Relaxed point defects in GaAl2InSb4 (I-42m)

Each is one defect in a periodic cell, named by the atoms that it adds and removes. Nearby atoms may have rearranged, and its site needn't be the most stable one. Unless it was free, the lattice is the bulk crystal's, which may come from another functional.

One interstitial H atom (Al12Ga6HIn6Sb24, charge +1), loosely relaxed in r2SCAN:
49
Lattice="3.1364 -9.4093 -6.2188 3.1364 9.4093 -6.2188 9.4093 -3.1364 6.2188" pbc="T T T"
Al 6.255 -3.153 -9.333
Al 6.146 3.227 -9.27
Al 9.597 -0.212 -9.105
Sb 4.612 -4.642 -7.81
Sb 4.605 1.622 -7.799
Sb 7.863 -1.693 -7.749
In 6.364 -6.23 -6.267
Ga 9.413 -3.169 -6.178
In 6.253 0.013 -6.182
In 12.518 -0.004 -6.198
Ga 9.353 3.143 -6.209
In 6.202 6.258 -6.226
Sb 4.338 -7.673 -4.865
Sb 7.905 -4.634 -4.559
Sb 14.154 -4.642 -4.595
Sb 4.608 -1.641 -4.605
Sb 10.886 -1.637 -4.592
Sb 7.897 1.639 -4.593
Sb 4.605 4.616 -4.601
H 5.117 -8.839 -3.745
Al 9.417 -6.283 -3.099
Al 6.243 -3.124 -3.097
Al 12.52 -3.137 -3.102
Al 3.106 -0.002 -3.116
Al 9.391 -0.002 -3.093
Al 6.258 3.136 -3.103
Al 12.481 3.152 -3.115
Al 9.352 6.253 -3.133
Sb 10.965 -11.031 -1.652
Sb 7.756 -7.737 -1.574
Sb 4.741 -4.763 -1.598
Sb 11.036 -4.778 -1.592
Sb 1.46 -1.497 -1.618
Sb 7.761 -1.508 -1.592
Sb 4.779 1.464 -1.614
Sb 11.031 1.492 -1.594
Sb 7.749 4.764 -1.586
Ga 12.403 6.216 -0.098
Ga 12.535 -6.267 -0.001
In 9.393 -3.148 0.009
Ga 6.29 0.005 -0.001
Ga 12.519 -0.008 0.006
In 9.398 3.125 0.002
Sb 10.987 -7.722 1.593
Sb 7.726 -4.769 1.595
Sb 4.758 -1.521 1.551
Sb 11.023 -1.502 1.608
Sb 7.761 1.498 1.616
Al 9.395 -0.007 3.104

One interstitial H atom (Al12Ga6HIn6Sb24, charge -1), loosely relaxed in r2SCAN:
49
Lattice="3.1364 -9.4093 -6.2188 3.1364 9.4093 -6.2188 9.4093 -3.1364 6.2188" pbc="T T T"
Al 5.897 -3.472 -9.568
Al 9.355 -0.077 -9.282
Sb 7.766 -1.812 -7.985
Sb 4.655 1.584 -7.879
Sb 4.649 -4.617 -7.523
Ga 9.358 -3.107 -6.298
In 6.31 -0.087 -6.305
Ga 3.197 3.065 -6.273
Ga 9.407 3.119 -6.205
In 6.275 6.273 -6.189
In 6.334 -6.307 -6.074
Ga 3.089 -3.086 -6.081
Sb 14.139 -4.594 -4.687
Sb 10.904 -1.635 -4.677
Sb 4.629 -7.964 -4.596
Sb 7.961 -4.597 -4.562
Sb 4.649 -1.591 -4.557
Sb 7.895 1.591 -4.641
Sb 4.65 4.565 -4.65
Al 12.512 -3.152 -3.154
Al 3.152 -6.288 -3.123
Al 6.274 -3.132 -3.083
Al 9.431 -0.009 -3.131
Al 6.294 3.122 -3.133
Al 12.518 3.114 -3.073
Al 9.389 -6.272 -3.049
Al 3.147 0.015 -3.046
Sb 11.213 -10.89 -1.792
Sb 7.762 4.82 -1.667
Sb 7.739 -7.811 -1.586
Sb 4.771 -4.782 -1.59
Sb 11.057 -4.779 -1.565
Sb 1.489 -1.508 -1.578
Sb 7.786 -1.491 -1.583
Sb 4.791 1.534 -1.566
Sb 11.029 1.474 -1.561
In 9.483 -9.471 -0.086
In 9.408 -3.14 0.032
Ga 6.28 0.008 0.017
In 9.352 3.184 -0.042
Sb 11 -7.796 1.641
Sb 7.76 -4.783 1.63
Sb 4.785 -1.491 1.622
Sb 11.118 -1.521 1.588
Sb 7.734 1.577 1.597
H 10.947 1.651 2.004
Al 9.86 0.494 2.796
Al 6.338 -3.071 3.143
Ga 9.357 -3.065 6.136

One interstitial H atom (Al12Ga6HIn6Sb24, atomic moments summing to 0.4 μB), loosely relaxed in r2SCAN:
49
Lattice="3.1364 -9.4093 -6.2188 3.1364 9.4093 -6.2188 9.4093 -3.1364 6.2188" pbc="T T T"
Al 6.263 -3.118 -9.345
Al 6.155 3.224 -9.279
Al 9.528 -0.181 -9.167
Sb 4.611 -4.598 -7.86
Sb 4.619 1.616 -7.789
Sb 7.898 -1.721 -7.739
In 6.304 -6.2 -6.281
In 6.274 -0.019 -6.193
In 12.549 -0.019 -6.169
Ga 9.381 3.117 -6.215
In 6.22 6.267 -6.226
Ga 9.398 -3.201 -6.148
Sb 4.21 -7.506 -4.985
Sb 14.173 -4.61 -4.61
Sb 10.889 -1.653 -4.582
Sb 4.608 -1.645 -4.598
Sb 7.898 1.63 -4.592
Sb 4.613 4.622 -4.597
Sb 7.895 -4.674 -4.542
H 5.351 -8.784 -3.872
Al 9.395 -6.323 -3.065
Al 6.239 -3.142 -3.091
Al 12.524 -3.145 -3.087
Al 3.105 -0.007 -3.102
Al 9.394 -0.009 -3.087
Al 6.254 3.122 -3.094
Al 12.474 3.168 -3.109
Al 9.332 6.239 -3.15
Sb 10.936 -11.049 -1.677
Sb 4.745 -4.78 -1.587
Sb 11.027 -4.79 -1.584
Sb 1.449 -1.489 -1.602
Sb 7.75 -1.508 -1.588
Sb 4.758 1.474 -1.59
Sb 11.037 1.488 -1.584
Sb 7.747 4.752 -1.576
Sb 7.772 -7.802 -1.543
Ga 12.413 6.273 -0.1
Ga 12.53 -6.284 0.008
In 9.387 -3.149 0.014
Ga 6.265 -0.009 0.014
Ga 12.53 -0.017 0.017
In 9.407 3.128 0.02
Sb 10.979 -7.71 1.629
Sb 7.722 -4.776 1.603
Sb 4.759 -1.539 1.576
Sb 11.02 -1.503 1.618
Sb 7.755 1.494 1.615
Al 9.382 -0.008 3.115
